Relaxed surfaces of Zn2BeTe3 (Cmc21)

Miller indices refer to the conventional cell with roughly a = 12.7 Å, b = 7.3 Å, c = 6.9 Å. A slab's termination, or an adsorbate's site, needn't be the most stable one. Unless it was free, the lattice is the bulk crystal's, which may come from another functional.

A (100) slab (4 Be, 12 Te and 8 Zn atoms), relaxed in r2SCAN:
24
Lattice="6.9178 0 0 0 7.2808 0 0 0 24.6845" pbc="T T F"
Te 0.801 2.248 7.041
Te 4.26 5.033 7.041
Zn 3.233 2.767 7.669
Zn 6.692 4.513 7.669
Be 0.077 1.202 9.121
Be 3.536 6.079 9.121
Te 4.499 1.075 9.198
Te 1.04 6.206 9.198
Te 0.865 2.36 11.156
Te 4.323 4.921 11.156
Zn 3.513 2.399 11.283
Zn 0.054 4.882 11.283
Zn 0.054 1.242 13.401
Zn 3.513 6.039 13.401
Te 4.323 1.281 13.528
Te 0.865 6 13.528
Te 1.04 2.566 15.486
Te 4.499 4.715 15.486
Be 3.536 2.438 15.563
Be 0.077 4.843 15.563
Zn 6.692 0.873 17.016
Zn 3.233 6.408 17.016
Te 4.26 1.392 17.643
Te 0.801 5.888 17.643

A (110) slab (4 Be, 12 Te and 8 Zn atoms), relaxed in r2SCAN with the first 8 atoms held:
24
Lattice="6.9178 0 0 0 7.2776 0 0 0 24.8855" pbc="T T F"
Te 0.81 3.093 11.221
Zn 3.452 3.055 11.3
Zn 6.911 0.581 11.372
Te 4.268 0.543 11.451
Zn 6.911 4.288 13.434
Te 4.268 4.375 13.441
Be 3.471 6.692 13.475
Te 0.991 6.736 13.55
Te 4.197 0.658 6.98
Te 0.987 3.164 7.149
Zn 6.643 0.995 7.666
Be 3.234 2.678 7.723
Te 4.451 4.199 9.114
Be 0.036 4.178 9.152
Te 0.815 6.516 9.244
Zn 3.466 6.684 9.175
Te 4.448 0.555 15.426
Te 0.819 2.888 15.525
Be 0.032 0.542 15.555
Zn 3.48 3.038 15.617
Zn 6.599 4.578 17.144
Zn 3.187 6.271 17.097
Te 0.753 6.847 17.672
Te 4.212 4.07 17.919

A (010) slab (6 Be, 18 Te and 12 Zn atoms), relaxed in r2SCAN:
36
Lattice="6.9178 0 0 0 12.6033 0 0 0 23.0152" pbc="T T F"
Te 4.454 0 6.996
Te 4.197 4.332 7.12
Te 4.197 8.272 7.12
Be 6.615 0 7.835
Zn 6.597 4.208 7.876
Zn 6.597 8.396 7.876
Te 0.899 1.98 8.409
Zn 3.626 2.085 8.359
Be 3.595 6.302 8.441
Zn 3.626 10.518 8.359
Te 0.899 10.624 8.409
Te 1.046 6.302 8.614
Te 4.51 6.302 10.746
Te 4.334 1.992 10.934
Be 0.077 6.302 10.901
Te 4.334 10.611 10.934
Zn 0.062 2.064 10.963
Zn 0.062 10.539 10.963
Be 3.536 0 12.114
Zn 3.521 4.237 12.052
Te 0.875 4.31 12.081
Te 0.875 8.294 12.081
Zn 3.521 8.366 12.052
Te 1.052 0 12.269
Te 4.505 0 14.401
Be 0.136 0 14.574
Te 4.358 4.322 14.606
Te 4.358 8.281 14.606
Zn 0.167 4.216 14.656
Zn 0.167 8.387 14.656
Zn 3.138 2.094 15.139
Zn 3.138 10.509 15.139
Be 3.156 6.302 15.18
Te 0.738 1.97 15.896
Te 0.738 10.633 15.896
Te 0.995 6.302 16.019

A (310) slab (6 Be, 18 Te and 12 Zn atoms), relaxed in r2SCAN:
36
Lattice="6.9178 0 0 0 12.6089 0 0 0 23.0117" pbc="T T F"
Te 0.732 1.032 6.919
Te 0.741 9.323 7.116
Te 0.999 5.37 7.197
Zn 3.082 1.077 7.811
Be 3.213 5.289 7.904
Zn 3.139 9.384 7.885
Zn 0.163 3.165 8.349
Te 4.357 3.261 8.412
Te 4.51 7.234 8.41
Be 0.149 7.324 8.393
Zn 0.153 11.542 8.403
Te 4.353 11.563 8.62
Te 0.875 7.355 10.751
Te 0.875 3.026 10.923
Zn 3.518 7.358 10.912
Te 1.051 11.668 10.925
Zn 3.522 3.106 10.963
Be 3.538 11.594 10.959
Zn 0.063 9.495 12.049
Te 4.51 0.934 12.087
Be 0.079 1.007 12.053
Zn 0.059 5.244 12.099
Te 4.334 9.575 12.088
Te 4.334 5.246 12.261
Te 0.894 1.039 14.392
Zn 3.612 1.06 14.608
Be 3.608 5.277 14.618
Te 1.051 5.368 14.602
Te 0.898 9.341 14.6
Zn 3.622 9.436 14.663
Zn 6.598 3.218 15.127
Be 6.672 7.313 15.107
Zn 6.541 11.524 15.201
Te 4.458 7.231 15.815
Te 4.2 3.279 15.896
Te 4.191 11.57 16.093
